Relaxed point defects in Tl2SnAs2S6 (P-3)

Each is one defect in a periodic cell, named by the atoms that it adds and removes. Nearby atoms may have rearranged, and its site needn't be the most stable one. Unless it was free, the lattice is the bulk crystal's, which may come from another functional.

One S vacancy (As10S29Sn5Tl10), relaxed in r2SCAN+rVV10:
54
Lattice="-3.3424 -5.7893 7.1502 -10.0273 5.7893 0 -10.0273 -5.7893 -7.1502" pbc="T T T"
As -13.352 -3.851 -6.657
S -11.859 -5.075 -5.509
S -15.173 -4.537 -5.549
S -19.805 -1.931 -5.484
S -13.025 -1.927 -5.549
S -8.52 -4.48 -5.433
Tl -9.984 -1.761 -4.451
Tl -16.769 -1.997 -4.417
Tl -6.391 -3.762 -2.764
Tl -13.358 -3.801 -2.739
Tl -20.288 -3.72 -2.71
S -14.977 -6.458 -1.777
S -11.644 -6.567 -1.736
S -8.207 -6.286 -1.726
S -14.947 -1.25 -1.659
S -4.915 -0.856 -1.692
S -13.386 1.86 -1.7
S -13.463 -9.5 -1.635
S -17.218 -3.773 -1.647
S -11.623 -1.238 -1.572
S -8.282 -1.586 -1.453
As -13.373 -7.486 -0.598
As -3.296 -1.95 -0.583
As -16.819 -1.829 -0.562
As -10.074 -2.414 -0.405
Sn -16.787 -5.793 -0.073
Sn -13.336 -11.525 0.027
Sn -9.991 -5.622 0.007
Sn -13.333 -0.103 0.002
Sn -6.718 -0.063 0.024
As -20.114 -3.835 0.504
As -13.38 -3.848 0.601
As -6.592 -3.798 0.551
As -9.965 1.886 0.584
S -9.691 -7.662 1.552
S -18.613 -5.121 1.584
S -5.066 -5.03 1.648
S -15.205 -4.651 1.634
S -11.784 -4.942 1.747
S -8.387 -4.528 1.694
S -6.289 -1.918 1.736
S -11.761 1.088 1.663
S -13.269 -1.957 1.786
S -8.443 0.745 1.754
Tl -3.267 -1.988 2.663
Tl -16.576 -1.87 2.656
Tl -10.108 -1.878 2.691
Tl -6.568 -3.954 4.423
Tl -13.601 -3.944 4.512
S -10.418 -3.959 5.466
S -8.232 -1.365 5.473
S -14.914 -1.083 5.452
S -11.535 -0.711 5.525
As -10.059 -2.036 6.607

One S vacancy (As10S29Sn5Tl10, charge +1, atomic moments summing to 0.5 μB), relaxed in r2SCAN+rVV10:
54
Lattice="-3.3424 -5.7893 7.1502 -10.0273 5.7893 0 -10.0273 -5.7893 -7.1502" pbc="T T T"
As -13.329 -3.882 -6.68
S -12.94 -1.96 -5.597
S -11.87 -5.109 -5.501
S -15.162 -4.521 -5.544
S -8.51 -4.568 -5.391
Tl -16.883 -2.07 -4.433
Tl -9.957 -1.826 -4.419
Tl -13.396 -3.819 -2.799
Tl -6.39 -3.982 -2.729
Tl -20.269 -3.629 -2.672
S -14.92 -6.448 -1.799
S -17.159 -3.82 -1.66
S -14.966 -1.194 -1.727
S -11.592 -0.877 -1.687
S -4.919 -0.79 -1.712
S -13.431 1.94 -1.694
S -13.483 -9.492 -1.608
S -11.581 -6.586 -1.603
S -8.276 -6.417 -1.604
S -8.28 -1.465 -1.522
As -13.395 -7.504 -0.553
As -3.309 -1.875 -0.589
As -10.133 -2.036 -0.477
As -16.745 -1.902 -0.55
Sn -16.744 -5.832 -0.091
Sn -13.345 -11.528 0.029
Sn -13.387 -0.04 -0.03
Sn -6.695 -0.013 0.004
Sn -9.971 -5.976 0.24
As -6.632 -3.785 0.478
As -20.081 -3.941 0.583
As -13.328 -3.914 0.556
As -10.024 1.889 0.569
S -8.538 -4.362 1.548
S -18.583 -5.259 1.598
S -5.167 -5.072 1.608
S -15.162 -4.673 1.61
S -13.211 -1.971 1.671
S -6.327 -1.925 1.686
S -8.445 0.796 1.724
S -11.808 1.089 1.682
S -9.842 3.848 1.657
S -9.634 -7.834 1.796
S -11.773 -4.997 1.791
Tl -16.461 -1.989 2.697
Tl -3.302 -2.004 2.661
Tl -10.162 -1.702 2.735
Tl -6.618 -3.981 4.38
Tl -13.526 -3.858 4.485
S -14.909 -1.041 5.435
S -10.436 -3.909 5.454
S -8.206 -1.381 5.454
S -11.48 -0.636 5.566
As -10.028 -2.017 6.615

One Sn vacancy (As12S36Sn5Tl12), relaxed in r2SCAN+rVV10:
65
Lattice="-10.0273 -5.7893 0 20.0546 0 0 10.0273 5.7893 14.3004" pbc="T T T"
Sn -3.38 -5.706 0.037
As -0.211 -3.648 0.448
As 6.327 -3.658 0.481
As 13.188 -3.899 0.637
S 8.079 -5.032 1.175
S 11.162 0.308 1.173
S 13.67 -1.865 1.569
S -5.15 -4.947 1.675
S 4.658 -4.502 1.709
S -1.933 -4.438 1.677
S 0.395 -2.045 1.73
S 6.886 -1.891 1.703
S 11.616 -4.657 1.955
Tl 3.259 -1.619 2.665
Tl 16.638 -1.946 2.762
Tl 10.033 -2.34 2.9
Tl 0.102 -3.836 4.27
Tl 6.574 -3.827 4.448
Tl 13.395 -3.842 4.383
S -1.448 -1.271 5.494
S 11.881 -1.273 5.504
S 5.215 -1.24 5.461
S 1.89 -0.68 5.493
S 8.575 -0.682 5.484
S 15.257 -0.697 5.507
S 6.435 1.939 5.458
S 13.131 1.925 5.48
S 19.685 1.934 5.567
As -3.279 -1.952 6.606
As 3.4 -1.935 6.6
As 10.049 -1.909 6.643
Sn 6.738 0.001 7.122
Sn 0.055 -0.025 7.171
Sn 13.411 -0.015 7.159
As 10.064 1.908 7.644
As 3.386 1.943 7.683
As 16.756 1.892 7.691
S 0.389 -1.971 8.794
S 7.07 -1.949 8.773
S 13.712 -1.939 8.838
S 4.912 0.709 8.79
S 11.548 0.655 8.797
S 18.261 0.666 8.828
S 8.245 1.245 8.791
S 14.944 1.212 8.831
S 21.622 1.246 8.817
Tl 6.692 3.857 9.852
Tl 13.415 3.912 9.863
Tl 20.109 3.86 9.889
Tl 10.227 2.026 11.514
Tl 16.626 2.137 11.52
Tl 3.493 1.692 11.609
S 1.767 -0.767 12.239
S 15.275 -0.574 12.552
S 13.151 1.989 12.6
S 6.578 2.052 12.612
S 21.915 4.458 12.566
S 15.196 4.753 12.593
S 8.58 4.571 12.812
S 18.683 5.181 12.822
As 13.206 4.063 13.596
S 19.125 0.62 13.729
As 26.668 3.946 13.785
As 20.291 4.327 14.089
Sn 13.428 0.006 14.177

Ge in place of one As atom (As9GeS30Sn5Tl10, charge -1), relaxed in r2SCAN+rVV10:
55
Lattice="-3.3424 -5.7893 7.1502 -10.0273 5.7893 0 -10.0273 -5.7893 -7.1502" pbc="T T T"
As -13.383 -3.874 -6.614
S -11.876 -5.132 -5.512
S -15.185 -4.574 -5.48
S -8.535 -4.511 -5.519
S -13.058 -1.952 -5.472
S -19.699 -1.93 -5.479
Tl -16.648 -1.981 -4.401
Tl -10.019 -1.896 -4.37
Tl -20.014 -3.906 -2.752
Tl -13.226 -3.796 -2.701
Tl -6.885 -3.774 -2.726
S -18.23 -6.963 -1.671
S -10.234 -3.884 -1.699
S -14.909 -1.267 -1.663
S -8.22 -1.109 -1.698
S -11.624 -0.757 -1.7
S -18.224 -0.734 -1.684
S -11.556 -7.123 -1.649
S -14.852 -6.452 -1.624
S -17.031 -3.864 -1.637
S -4.755 -0.6 -1.627
S -13.818 1.968 -1.644
As -13.392 -7.757 -0.52
As -16.724 -1.932 -0.53
Ge -10.03 -1.916 -0.476
As -3.341 -1.939 -0.507
Sn -10.032 -5.781 -0.054
Sn -16.714 -5.789 0.027
Sn -13.358 -0.001 -0.05
Sn -6.687 0.011 -0.047
Sn -10.031 5.767 -0.014
As -20.051 -3.861 0.527
As -6.701 -3.887 0.53
As -13.385 -3.816 0.547
As -9.973 1.933 0.544
S -9.703 -7.723 1.634
S -11.854 -5.069 1.622
S -5.154 -5.076 1.643
S -6.388 -1.939 1.613
S -11.824 1.242 1.621
S -18.564 -5.1 1.677
S -8.483 -4.626 1.681
S -15.195 -4.543 1.678
S -13.117 -1.914 1.7
S -8.462 0.737 1.689
Tl -10.037 -1.944 2.581
Tl -3.362 -1.957 2.753
Tl -16.694 -1.882 2.759
Tl -13.322 -4.044 4.438
Tl -6.762 -3.752 4.382
S -3.748 -3.878 5.489
S -10.293 -3.808 5.469
S -14.839 -1.376 5.524
S -11.535 -0.672 5.48
As -10.016 -1.894 6.597

Ge in place of one As atom (As9GeS30Sn5Tl10, charge +1), loosely relaxed in r2SCAN+rVV10:
55
Lattice="-3.3424 -5.7893 7.1502 -10.0273 5.7893 0 -10.0273 -5.7893 -7.1502" pbc="T T T"
As -13.284 -3.736 -6.586
S -11.836 -5.031 -5.465
S -8.443 -4.686 -5.497
S -15.158 -4.368 -5.492
S -12.901 -1.846 -5.41
Tl -9.929 -2.133 -4.365
Tl -16.884 -1.851 -4.389
Tl -13.574 -3.887 -2.869
Tl -20.152 -3.986 -2.686
Tl -6.888 -3.706 -2.662
S -11.642 -0.436 -2.013
S -13.867 2.041 -1.759
S -10.655 -3.98 -1.682
S -18.235 -0.65 -1.664
S -11.516 -7.176 -1.606
S -14.856 -6.481 -1.561
S -17.098 -3.845 -1.618
S -14.917 -1.296 -1.643
S -5.07 -0.718 -1.571
S -18.248 -7.077 -1.512
Ge -10.666 -1.969 -0.78
S -8.482 -1.604 -0.806
As -13.357 -7.797 -0.486
As -16.76 -1.908 -0.502
As -3.481 -1.916 -0.514
Sn -13.39 0.139 -0.204
Sn -10.023 -5.854 0.019
Sn -0.045 -0.014 -0.016
Sn -16.671 -5.717 0.097
Sn -6.714 0.047 0.206
As -13.241 -4.084 0.32
As -9.945 1.958 0.533
As -19.981 -3.947 0.577
As -6.601 -3.869 0.626
S -12.248 -2.021 0.999
S -11.815 1.205 1.513
S -11.908 -5.295 1.641
S -15.078 -4.19 1.589
S -9.737 -7.786 1.676
S -8.427 -4.662 1.705
S -15.059 0.623 1.675
S -9.87 3.874 1.687
S -18.466 -5.071 1.789
S -6.268 -1.977 1.862
S -8.402 0.958 1.867
Tl -3.179 -1.966 2.774
Tl -9.412 -1.875 2.769
Tl -16.888 -1.758 2.758
Tl -13.265 -3.553 4.288
Tl -6.669 -3.97 4.501
S -10.378 -3.932 5.535
S -3.672 -3.881 5.466
S -15.057 -1.171 5.5
S -11.624 -0.801 5.456
As -10.118 -1.991 6.646

Ge in place of one As atom (As9GeS30Sn5Tl10, atomic moments summing to 0.6 μB), relaxed in r2SCAN+rVV10:
55
Lattice="-3.3424 -5.7893 7.1502 -10.0273 5.7893 0 -10.0273 -5.7893 -7.1502" pbc="T T T"
As -13.367 -3.857 -6.623
S -11.87 -5.103 -5.502
S -15.189 -4.546 -5.497
S -8.519 -4.527 -5.534
S -19.737 -1.921 -5.478
S -13.058 -1.939 -5.481
Tl -16.717 -1.963 -4.443
Tl -10.056 -1.965 -4.359
Tl -20.026 -3.917 -2.76
Tl -13.477 -3.86 -2.752
Tl -6.688 -3.942 -2.765
S -17 -3.843 -1.658
S -14.899 -1.196 -1.681
S -18.254 -0.715 -1.68
S -11.547 -7.141 -1.628
S -14.873 -6.496 -1.633
S -10.503 -3.893 -1.589
S -8.112 -1.352 -1.621
S -4.783 -0.632 -1.648
S -11.486 -0.543 -1.613
S -13.765 1.967 -1.643
As -16.714 -1.905 -0.55
Ge -10.035 -1.928 -0.619
As -13.391 -7.776 -0.512
As -3.342 -1.923 -0.513
Sn -16.708 -5.785 0.013
Sn -10.047 -5.834 0.005
Sn -13.376 0.024 -0.005
Sn -6.655 0.001 -0.031
As -20.041 -3.864 0.517
As -13.385 -3.889 0.521
As -6.669 -3.889 0.534
As -10.024 1.964 0.515
S -11.902 -5.16 1.648
S -12.999 -1.952 1.61
S -6.36 -1.947 1.643
S -8.486 0.735 1.615
S -9.684 -7.754 1.67
S -18.563 -5.124 1.651
S -5.158 -5.096 1.687
S -8.496 -4.594 1.655
S -15.209 -4.524 1.677
S -11.84 1.265 1.651
Tl -9.934 -1.916 2.575
Tl -16.71 -1.896 2.757
Tl -3.336 -1.944 2.761
Tl -13.294 -3.79 4.361
Tl -6.739 -3.785 4.393
S -10.282 -3.858 5.418
S -11.558 -0.729 5.445
S -3.719 -3.882 5.478
S -14.873 -1.306 5.502
S -8.226 -1.19 5.455
As -10.033 -1.939 6.565
Sn -13.378 -0.013 7.133
